Relaxed point defects in NbNiP (Pnma)

Each is one defect in a periodic cell, named by the atoms that it adds and removes. Nearby atoms may have rearranged, and its site needn't be the most stable one. Unless it was free, the lattice is the bulk crystal's, which may come from another functional.

One Ni vacancy (Nb16Ni15P16), relaxed in r2SCAN:
47
Lattice="-6.1148 0 7.0574 -6.1148 0 -7.0574 6.1148 -7.1532 0" pbc="T T T"
P -1.734 -4.466 -6.209
Nb 0.135 -6.259 -5.859
Nb -2.937 -2.685 -4.719
P -4.804 -0.853 -4.333
Ni -0.91 -4.48 -4.01
Ni -7.025 -0.885 -4.01
Ni -5.202 -2.664 -3.046
P -1.286 -6.259 -2.702
P -7.453 -2.687 -2.679
P -1.339 -2.678 -2.679
Nb -3.19 -4.483 -2.359
Nb -9.304 -0.881 -2.359
Nb -3.194 -0.866 -2.356
Nb -6.238 -4.473 -1.181
Nb -0.112 -4.524 -1.214
Nb -6.227 -0.841 -1.214
P -4.379 -6.259 -0.852
P 1.731 -6.259 -0.891
P -4.381 -2.676 -0.858
Ni -2.15 -6.259 -0.478
Ni 3.981 -6.259 -0.464
Ni -8.245 -2.675 -0.499
Ni -2.131 -2.689 -0.499
Ni -3.982 -4.47 0.482
Ni 2.131 -4.481 0.479
Ni -10.097 -0.895 0.482
Ni -3.984 -0.884 0.479
P -1.737 -4.47 0.84
P -7.852 -0.895 0.84
P -1.734 -0.898 0.848
Nb 0.114 -6.259 1.178
Nb -5.983 -2.678 1.171
Nb 0.131 -2.687 1.171
Nb -2.937 -2.68 2.338
Nb -2.963 -6.259 2.354
Nb 3.182 -6.259 2.352
P -4.804 -4.512 2.724
P 1.313 -4.464 2.674
P -4.802 -0.901 2.674
Ni -0.935 -4.474 3.035
Ni -7.05 -0.89 3.035
Ni 0.912 -6.259 4.002
Ni -5.202 -2.701 4.012
P -1.324 -6.259 4.379
Nb -3.194 -4.499 4.701
Nb -6.238 -0.892 5.877
P -4.381 -2.689 6.199
